Relaxed point defects in Ag2CuAsO4 (P1)

Each is one defect in a periodic cell, named by the atoms that it adds and removes. Nearby atoms may have rearranged, and its site needn't be the most stable one. Unless it was free, the lattice is the bulk crystal's, which may come from another functional.

Fe in place of one Ag atom (Ag15As8Cu8FeO32, charge -1, atomic moments summing to 3.9 μB), relaxed in r2SCAN:
64
Lattice="-0.7887 -10.0851 0.082 5.8938 0.6728 -8.5889 4.4969 4.4225 8.504" pbc="T T T"
Fe 5.893 0.635 -8.571
As 4.912 -6.856 -6.497
As 5.525 -1.701 -6.503
O 4.484 -2.918 -5.936
O 4 -8.087 -5.747
O 5.735 -5.894 -5.346
O 6.17 -0.752 -5.239
Cu 4.569 -4.197 -4.411
Ag 2.811 -2.169 -4.322
Cu 4.81 0.728 -4.296
Ag 8.109 2.83 -4.334
Ag 2.377 -7.19 -4.179
O 6.589 1.39 -3.198
O 3.56 -5.286 -3.127
O 6.361 -3.629 -3.126
O 3.72 -0.361 -3.032
As 2.288 -4.57 -2.194
As 7.362 -4.649 -2.201
As 2.545 0.547 -2.154
As 7.64 0.465 -2.222
Ag 4.751 -2.305 -1.984
Ag 4.285 -7.266 -1.948
O 6.787 -0.875 -1.612
O 6.418 -5.899 -1.545
O 1.392 -5.83 -1.488
O 1.472 -0.494 -1.258
O 8.219 -3.813 -0.956
O 3 -3.557 -1.004
O 8.351 1.426 -0.997
O 2.588 -8.59 -0.924
Cu 1.808 -2.053 -0.101
Cu 6.699 -2.004 -0.085
Cu 7.093 3.01 -0.142
Cu 1.316 -7.134 0.022
Ag 4.628 -4.992 0.008
Ag 5.023 0.068 -0.049
Ag -0.363 -5.039 0.093
O 9.22 3.807 0.909
O 8.438 -1.424 1.036
O 0.136 -8.385 1.052
O 3.096 -6.483 1.077
O 5.764 -3.148 1.13
O 3.531 -1.407 1.057
O 6.159 1.908 1.091
O 0.863 -3.17 1.184
As 4.896 2.669 2.006
As 4.518 -2.38 2.058
Ag 6.586 -5.189 2.252
Ag 6.946 -0.046 2.321
Ag 1.551 -5.169 2.356
Ag 1.99 -0.096 2.353
O 3.598 -3.651 2.706
O 3.998 1.388 2.665
O 4.858 -6.434 3.272
O 5.243 -1.412 3.267
Cu 3.591 -4.908 4.177
Cu 4.009 0.18 4.18
Ag 1.938 -2.834 4.328
O 5.793 0.808 5.293
O 2.642 -6.096 5.383
O 5.288 -4.2 5.376
O 3.016 -0.911 5.426
Ag 4.203 2.015 6.536
Ag 3.784 -2.817 6.638

Fe in place of one Ag atom (Ag15As8Cu8FeO32, atomic moments summing to 4.8 μB), loosely relaxed in r2SCAN:
64
Lattice="-0.7887 -10.0851 0.082 5.8938 0.6728 -8.5889 4.4969 4.4225 8.504" pbc="T T T"
As 4.932 -6.855 -6.478
As 5.534 -1.707 -6.516
O 4.495 -2.92 -5.933
O 4.028 -8.09 -5.73
O 5.767 -5.888 -5.345
O 6.181 -0.755 -5.253
Cu 4.548 -4.177 -4.417
Cu 4.808 0.716 -4.299
Ag 8.101 2.81 -4.321
Ag 2.361 -7.21 -4.186
O 6.584 1.374 -3.193
O 3.556 -5.268 -3.141
O 6.359 -3.617 -3.122
O 3.73 -0.372 -3.042
As 7.348 -4.658 -2.213
As 2.292 -4.555 -2.193
As 7.642 0.463 -2.213
As 2.558 0.525 -2.143
Ag 4.274 -7.255 -1.978
Ag 4.754 -2.294 -1.978
O 6.399 -5.9 -1.555
O 6.8 -0.878 -1.591
O 1.413 -5.824 -1.482
O 1.481 -0.507 -1.261
O 8.201 -3.832 -0.958
O 3.001 -3.536 -1.007
O 8.351 1.432 -0.995
O 2.606 -8.589 -0.932
Cu 7.069 3.008 -0.16
Cu 1.792 -2.027 -0.094
Cu 6.693 -2.005 -0.071
Cu 1.315 -7.138 0.004
Ag 4.601 -4.992 0.024
Ag 5.009 0.058 -0.039
Ag -0.373 -5.05 0.083
Fe 9.56 -4.915 0.059
O 9.239 3.786 0.884
O 0.14 -8.386 1.026
O 8.45 -1.441 1.046
O 3.079 -6.494 1.086
O 5.767 -3.154 1.139
O 3.531 -1.415 1.074
O 6.152 1.912 1.085
O 0.868 -3.181 1.17
As 4.894 2.669 2.008
As 4.526 -2.383 2.072
Ag 6.603 -5.206 2.226
Ag 1.558 -5.15 2.343
Ag 6.943 -0.042 2.297
Ag 2.002 -0.104 2.368
O 3.61 -3.652 2.731
O 4.005 1.389 2.684
O 4.856 -6.422 3.264
O 5.254 -1.407 3.273
Cu 3.593 -4.915 4.188
Cu 4.011 0.176 4.191
Ag 7.284 2.257 4.173
Ag 1.93 -2.839 4.321
O 5.783 0.813 5.301
O 2.63 -6.099 5.377
O 5.299 -4.217 5.388
O 3.016 -0.913 5.43
Ag 4.195 2.028 6.539
Ag 3.802 -2.82 6.597

Fe in place of one Ag atom (Ag15As8Cu8FeO32, charge +2, atomic moments summing to 4.9 μB), loosely relaxed in r2SCAN:
64
Lattice="-0.7887 -10.0851 0.082 5.8938 0.6728 -8.5889 4.4969 4.4225 8.504" pbc="T T T"
Ag 5.498 -4.4 -8.514
As 4.926 -6.847 -6.452
As 5.563 -1.664 -6.521
O 4.525 -2.873 -5.923
O 4.05 -8.099 -5.714
O 5.779 -5.865 -5.354
O 6.216 -0.735 -5.247
Cu 4.526 -4.141 -4.414
Cu 4.808 0.723 -4.292
Ag 8.065 2.786 -4.326
O 6.581 1.364 -3.181
O 3.545 -5.245 -3.147
O 6.388 -3.628 -3.088
O 3.727 -0.378 -3.065
As 7.37 -4.697 -2.207
As 2.281 -4.546 -2.19
As 2.582 0.539 -2.165
As 7.64 0.463 -2.193
Ag 4.264 -7.232 -2.041
Ag 4.767 -2.293 -1.999
O 6.386 -5.9 -1.538
O 6.791 -0.863 -1.544
O 1.411 -5.808 -1.449
O 1.516 -0.487 -1.213
O 2.618 -8.577 -0.953
O 8.296 -3.921 -0.954
O 2.987 -3.506 -1.014
O 8.352 1.448 -0.984
Cu 7.022 2.994 -0.172
Cu 1.797 -2.046 -0.115
Cu 1.321 -7.16 0.018
Ag 4.554 -5.003 0.026
Cu 6.678 -2.004 -0.046
Ag 4.975 0.045 -0.034
Fe -0.708 -9.968 0.127
O 9.32 3.89 0.889
O 0.143 -8.41 1.049
O 8.453 -1.459 1.04
O 3.048 -6.514 1.093
O 0.861 -3.166 1.138
O 5.754 -3.168 1.13
O 3.523 -1.423 1.081
O 6.132 1.904 1.078
As 4.882 2.665 2.013
As 4.526 -2.389 2.077
Ag 6.608 -5.219 2.186
Ag 1.551 -5.124 2.308
Ag 6.94 -0.033 2.267
Ag 2.034 -0.138 2.405
O 3.608 -3.649 2.749
O 4.005 1.389 2.712
O 4.86 -6.407 3.241
O 5.264 -1.401 3.262
Cu 3.581 -4.931 4.181
Cu 4.006 0.166 4.208
Ag 7.243 2.249 4.151
Ag 1.917 -2.856 4.326
Ag 6.823 -2.805 4.299
O 5.762 0.817 5.311
O 2.632 -6.133 5.358
O 5.265 -4.236 5.402
O 3.012 -0.918 5.45
Ag 4.154 2.002 6.504
Ag 3.787 -2.82 6.577

Mn in place of one Ag atom (Ag15As8Cu8MnO32, charge +4, atomic moments summing to 1.6 μB), loosely relaxed in r2SCAN:
64
Lattice="-0.7887 -10.0851 0.082 5.8938 0.6728 -8.5889 4.4969 4.4225 8.504" pbc="T T T"
Mn 5.096 -9.312 -8.484
As 4.951 -6.819 -6.456
As 5.518 -1.701 -6.506
O 4.5 -2.9 -5.848
O 4.064 -8.066 -5.7
O 5.766 -5.817 -5.338
O 6.213 -0.728 -5.278
Cu 4.549 -4.234 -4.403
Cu 4.865 0.712 -4.295
Ag 8.059 2.793 -4.328
O 3.519 -5.305 -3.157
O 6.358 -3.611 -3.163
O 6.588 1.374 -3.22
O 3.76 -0.357 -3.068
As 7.328 -4.651 -2.224
As 2.294 -4.554 -2.19
As 2.576 0.507 -2.153
As 7.624 0.459 -2.211
Ag 4.266 -7.256 -2.029
Ag 4.777 -2.277 -2.018
O 6.359 -5.857 -1.516
O 6.757 -0.833 -1.512
O 1.379 -5.773 -1.423
O 1.55 -0.552 -1.234
O 2.599 -8.561 -0.958
O 8.201 -3.781 -1.019
O 3.057 -3.524 -1.043
O 8.335 1.472 -1.02
Cu 7.099 2.977 -0.158
Cu 1.849 -2.112 -0.068
Cu 1.368 -7.143 -0.011
Ag 4.577 -5.026 0.011
Cu 6.752 -2.012 -0.005
Ag 4.947 0.04 -0.023
Ag 9.963 0.022 -0.045
O 9.2 3.782 0.909
O 8.45 -1.434 1.042
O 0.187 -8.327 1.077
O 3.087 -6.49 1.106
O 3.52 -1.427 1.09
O 6.142 1.907 1.098
O 0.838 -3.191 1.163
O 5.754 -3.158 1.158
As 4.894 2.665 2.03
As 4.519 -2.384 2.099
Ag 6.608 -5.194 2.181
Ag 1.542 -5.148 2.251
Ag 2.011 -0.088 2.35
Ag 6.922 -0.033 2.255
O 3.597 -3.626 2.823
O 3.995 1.423 2.776
O 4.87 -6.393 3.26
O 5.247 -1.379 3.283
Cu 3.671 -4.982 4.209
Cu 4.058 0.129 4.227
Ag 7.266 2.227 4.164
Ag 1.882 -2.908 4.277
Ag 6.818 -2.842 4.262
O 5.784 0.826 5.31
O 2.611 -6.117 5.364
O 5.296 -4.237 5.388
O 2.989 -0.933 5.43
Ag 3.784 -2.823 6.526
Ag 4.172 2.019 6.507

Mn in place of one Ag atom (Ag15As8Cu8MnO32, charge +2, atomic moments summing to 3.6 μB), loosely relaxed in r2SCAN:
64
Lattice="-0.7887 -10.0851 0.082 5.8938 0.6728 -8.5889 4.4969 4.4225 8.504" pbc="T T T"
Mn 5.111 -9.319 -8.461
Ag 5.49 -4.401 -8.534
As 5.506 -1.698 -6.516
As 4.96 -6.823 -6.449
O 4.502 -2.916 -5.877
O 4.072 -8.08 -5.721
O 5.77 -5.836 -5.316
O 6.179 -0.751 -5.257
Cu 4.52 -4.201 -4.398
Cu 4.833 0.721 -4.318
Ag 8.099 2.799 -4.342
O 6.614 1.383 -3.214
O 3.529 -5.301 -3.144
O 6.354 -3.611 -3.149
O 3.762 -0.356 -3.074
As 2.294 -4.56 -2.183
As 7.329 -4.648 -2.214
As 2.584 0.51 -2.156
As 7.648 0.467 -2.214
Ag 4.277 -7.276 -2.019
Ag 4.755 -2.282 -1.993
O 6.36 -5.868 -1.54
O 6.778 -0.834 -1.541
O 1.386 -5.797 -1.442
O 1.538 -0.541 -1.261
O 8.189 -3.801 -0.985
O 3.023 -3.543 -1.01
O 8.365 1.457 -1.012
O 2.608 -8.58 -0.947
Cu 7.077 2.992 -0.169
Cu 1.788 -2.069 -0.087
Cu 6.715 -2.019 -0.052
Cu 1.332 -7.142 -0.014
Ag 4.588 -5.017 0.005
Ag 4.985 0.04 -0.042
O 9.175 3.792 0.919
O 0.2 -8.34 1.092
O 3.086 -6.489 1.103
O 5.756 -3.161 1.142
O 3.53 -1.417 1.084
O 8.469 -1.435 1.053
O 6.148 1.911 1.091
O 0.828 -3.184 1.163
As 4.899 2.669 2.021
As 4.53 -2.376 2.081
Ag 6.591 -5.182 2.217
Ag 1.547 -5.138 2.286
Ag 6.937 -0.04 2.26
Ag 2.008 -0.131 2.368
O 4.006 1.406 2.73
O 3.605 -3.625 2.783
O 4.862 -6.413 3.275
O 5.269 -1.398 3.277
Cu 3.619 -4.946 4.186
Cu 4.026 0.146 4.198
Ag 7.261 2.234 4.176
Ag 1.896 -2.871 4.288
Ag 6.843 -2.827 4.278
O 5.78 0.808 5.315
O 2.614 -6.096 5.374
O 5.298 -4.23 5.398
O 3.01 -0.934 5.43
Ag 4.188 2.04 6.515
Ag 3.778 -2.839 6.562

Mn in place of one Ag atom (Ag15As8Cu8MnO32, charge -2, atomic moments summing to 3.8 μB), loosely relaxed in r2SCAN:
64
Lattice="-0.7887 -10.0851 0.082 5.8938 0.6728 -8.5889 4.4969 4.4225 8.504" pbc="T T T"
As 5.045 -6.795 -6.638
As 5.641 -1.612 -6.365
O 4.053 -7.888 -5.798
O 5.101 -3.119 -5.753
O 5.905 -5.826 -5.489
O 6.279 -0.572 -5.194
Cu 4.84 0.957 -4.465
Cu 4.575 -4.201 -4.326
Ag 2.921 -2.23 -4.328
O 3.563 -5.354 -3.273
O 6.608 1.578 -3.274
O 4.06 -0.251 -3.226
O 6.308 -3.646 -3.104
As 2.245 -4.713 -2.343
As 7.562 0.527 -2.335
As 2.822 0.336 -2.202
O 1.372 -6.126 -2.017
As 7.218 -4.594 -2.032
Ag 4.338 -7.185 -1.92
Ag 4.696 -2.358 -1.903
O 2.071 -1.08 -1.67
O 6.703 -0.774 -1.672
O 6.133 -5.625 -1.218
O 8.249 1.489 -1.088
O 2.973 -3.868 -1.035
O 3.526 1.309 -0.977
O 8.041 -3.576 -0.921
Cu 1.835 -7.223 -0.2
Cu 1.866 -2.099 -0.092
Cu 6.716 -2.001 -0.13
Ag 0.061 -0.16 -0.1
Cu 7.09 3.066 -0.031
Ag 5.202 0.112 0.24
Ag 3.912 -5.335 0.43
O 1.185 -5.709 0.64
O 3.612 -1.372 0.924
O 8.545 -1.353 0.946
O 0.249 -8.376 1
O 5.723 -3.095 1.06
O 8.993 3.553 1.136
O 6.336 1.921 1.283
O 1.076 -3.003 1.372
As 5.037 2.891 2.031
Ag 6.493 -4.962 2.148
As 4.378 -2.484 2.069
Ag 2.143 -0.001 2.141
Mn 1.078 -4.962 2.281
Ag 7.047 -0.106 2.365
O 4.09 1.613 2.73
O 5.23 -1.328 3.116
O 2.506 -4.78 3.385
O 5.911 3.657 3.353
Cu 4.03 0.207 4.065
Ag 6.667 -2.813 4.188
Ag 1.58 -7.798 4.31
Ag 2.26 -2.799 4.336
Cu 3.93 -4.951 4.51
O 5.809 0.798 5.245
O 2.953 -0.839 5.326
O 5.392 -4.356 5.576
O 2.555 -6.187 5.789
Ag 4.327 2.031 6.597
Ag 3.799 -2.866 6.767
Ag 4.047 -0.338 8.188

Mn in place of one Ag atom (Ag15As8Cu8MnO32, charge -1, atomic moments summing to 2.8 μB), loosely relaxed in r2SCAN:
64
Lattice="-0.7887 -10.0851 0.082 5.8938 0.6728 -8.5889 4.4969 4.4225 8.504" pbc="T T T"
Mn 4.802 -9.153 -7.95
As 4.997 -6.738 -6.497
As 5.23 -1.96 -6.469
O 4.135 -8.214 -6.228
O 5.757 -3.446 -5.522
O 6.126 -0.77 -5.497
O 5.601 -6.183 -5.037
Cu 4.862 0.81 -4.682
Ag 3.127 -2.057 -4.628
Cu 4.682 -4.283 -4.306
Ag 7.61 -2.176 -4.251
O 3.992 -0.187 -3.371
O 6.703 1.384 -3.278
O 3.516 -5.244 -3.188
O 6.23 -3.554 -2.845
As 2.285 -4.482 -2.258
As 2.612 0.223 -2.268
As 7.709 0.5 -2.232
Ag 4.287 -7.362 -2.124
Ag 4.669 -2.041 -2.103
As 7.233 -4.615 -1.993
O 1.398 -5.772 -1.613
O 6.855 -0.812 -1.568
O 6.278 -5.896 -1.398
O 2.615 -8.632 -1.169
O 3.024 -3.548 -1.005
O 8.408 1.482 -1.029
O 8.066 -3.723 -0.783
O 0.863 -0.605 -0.445
Cu 1.324 -7.18 -0.25
Cu 1.875 -2.14 -0.118
Cu 6.673 -1.957 -0.084
Ag 4.897 0.057 -0.132
Ag -0.325 -5.078 -0.015
Ag 4.596 -5.072 0.015
Cu 7.406 2.992 0.256
O 0.521 -3.096 0.866
O 8.961 3.966 0.863
O 0.231 -8.171 0.996
O 6 1.864 0.994
O 3.029 -6.476 1.102
O 5.754 -3.124 1.107
O 3.509 -1.435 1.092
O 8.476 -1.262 1.148
As 4.805 2.603 1.999
As 4.535 -2.378 2.08
Ag 1.583 -5.161 2.182
Ag 6.388 -5.176 2.353
Ag 7.07 0.106 2.407
Ag 1.974 -0.195 2.472
O 3.884 1.312 2.614
O 3.644 -3.654 2.76
O 5.307 -1.383 3.241
O 5.509 3.512 3.256
Cu 4.064 0.182 4.196
Cu 3.528 -4.875 4.28
Ag 6.834 -2.874 4.28
Ag 2.377 2.231 4.36
O 5.38 -4.356 5.288
O 5.836 0.951 5.256
O 3.081 -0.926 5.441
O 2.52 -5.968 5.532
Ag 3.875 -2.94 6.321
Ag 4.284 2.184 6.604

Mn in place of one Ag atom (Ag15As8Cu8MnO32, charge +1, atomic moments summing to 4.7 μB), loosely relaxed in r2SCAN:
64
Lattice="-0.7887 -10.0851 0.082 5.8938 0.6728 -8.5889 4.4969 4.4225 8.504" pbc="T T T"
As 5.187 -6.645 -6.503
As 5.45 -1.757 -6.483
O 4.503 -2.99 -5.812
O 6.182 -5.558 -5.589
O 4.381 -7.768 -5.528
O 6.197 -0.754 -5.321
Cu 4.474 -4.199 -4.358
Cu 4.909 0.85 -4.39
Ag 7.28 -7.189 -4.165
Ag 7.712 -2.123 -4.142
O 3.54 -5.354 -3.175
O 6.229 -3.65 -3.173
O 3.895 -0.298 -3.231
O 6.632 1.402 -3.19
As 2.666 0.435 -2.253
As 2.293 -4.606 -2.232
As 7.248 -4.581 -2.165
As 7.633 0.464 -2.179
Ag 4.278 -7.301 -1.967
Ag 4.682 -2.239 -1.988
O 1.401 -5.9 -1.59
O 1.793 -0.861 -1.58
O 6.375 -5.896 -1.531
O 6.732 -0.817 -1.509
O 3.412 1.404 -1.054
O 3.013 -3.658 -1
O 8.359 1.45 -0.987
O 7.947 -3.605 -0.948
Cu 1.341 -7.123 -0.136
Cu 1.727 -2.111 -0.102
Cu 7.088 3.002 -0.102
Ag 4.629 -5.05 -0.014
Cu 6.704 -2.048 -0.018
Ag 0.04 -0.028 -0.042
Ag 4.97 0.002 0.045
O 8.969 3.597 0.982
O 0.361 -8.231 1.077
O 3.441 -1.487 1.063
O 8.543 -1.347 1.084
O 6.044 1.933 1.095
O 2.991 -6.402 1.246
O 0.816 -3.269 1.214
O 5.708 -3.19 1.191
Mn 1.752 -4.963 2.127
As 4.419 -2.442 2.075
As 4.854 2.695 2.086
Ag 6.652 -5.114 2.305
Ag 6.892 -0.123 2.305
Ag 1.948 -0.033 2.281
O 3.447 -3.745 2.672
O 3.957 1.421 2.76
O 4.84 -6.399 3.319
O 5.087 -1.507 3.331
Ag 6.847 -2.82 4.188
Cu 3.935 0.163 4.22
Ag 7.227 2.247 4.207
Cu 3.584 -4.866 4.263
O 5.761 0.761 5.293
O 5.349 -4.269 5.359
O 2.61 -5.987 5.485
O 2.989 -0.956 5.473
Ag 4.184 2.093 6.541
Ag 3.772 -2.976 6.594
Ag 4.127 -0.642 8.41

Mn in place of one Ag atom (Ag15As8Cu8MnO32), loosely relaxed in r2SCAN:
64
Lattice="-0.7887 -10.0851 0.082 5.8938 0.6728 -8.5889 4.4969 4.4225 8.504" pbc="T T T"
As 5.135 -6.748 -6.617
As 5.693 -1.634 -6.377
O 4.212 -7.876 -5.751
O 5.311 -3.237 -5.749
O 6.011 -5.749 -5.479
O 6.265 -0.625 -5.161
Cu 4.825 0.942 -4.453
Cu 4.56 -4.204 -4.336
Ag 2.832 -2.224 -4.338
O 3.525 -5.321 -3.281
O 3.924 -0.246 -3.273
O 6.61 1.508 -3.274
O 6.351 -3.614 -3.133
As 2.259 -4.672 -2.288
As 2.702 0.409 -2.255
As 7.575 0.493 -2.309
Ag 4.331 -7.203 -2.01
As 7.232 -4.574 -2.046
Ag 4.703 -2.29 -1.988
O 1.408 -6.072 -1.836
O 1.94 -0.967 -1.626
O 6.714 -0.807 -1.641
O 6.172 -5.655 -1.27
O 3.459 1.399 -1.075
O 8.25 1.489 -1.083
O 3.033 -3.822 -1.01
O 8.073 -3.586 -0.924
Cu 1.928 -2.066 -0.069
Cu 6.735 -2.016 -0.081
Cu 7.089 3.042 -0.073
Cu 1.822 -7.166 -0.046
Ag 0.06 -0.118 0.002
Ag 5.126 0.087 0.133
Ag 4.076 -5.319 0.35
O 1.151 -5.636 0.82
O 0.352 -8.312 1.002
O 3.619 -1.37 0.979
O 8.597 -1.346 0.965
O 5.735 -3.092 1.123
O 8.992 3.437 1.14
O 6.302 1.884 1.208
O 1.15 -3.049 1.379
As 4.965 2.818 1.919
As 4.386 -2.479 2.132
Ag 6.518 -4.978 2.161
Ag 2.13 -0.014 2.178
Mn 1.008 -4.847 2.326
Ag 7.027 -0.09 2.32
O 4.071 1.554 2.707
O 2.408 -4.761 3.196
O 5.249 -1.327 3.167
O 5.813 3.647 3.233
Cu 4.064 0.187 4.095
Ag 6.711 -2.811 4.184
Ag 2.322 2.176 4.225
Cu 3.767 -5.254 4.404
Ag 2.239 -2.779 4.366
O 5.78 0.816 5.319
O 2.995 -0.872 5.383
O 5.25 -4.358 5.454
O 2.527 -6.173 5.704
Ag 4.309 2.084 6.651
Ag 3.835 -2.87 6.789
Ag 4.082 -0.299 8.185
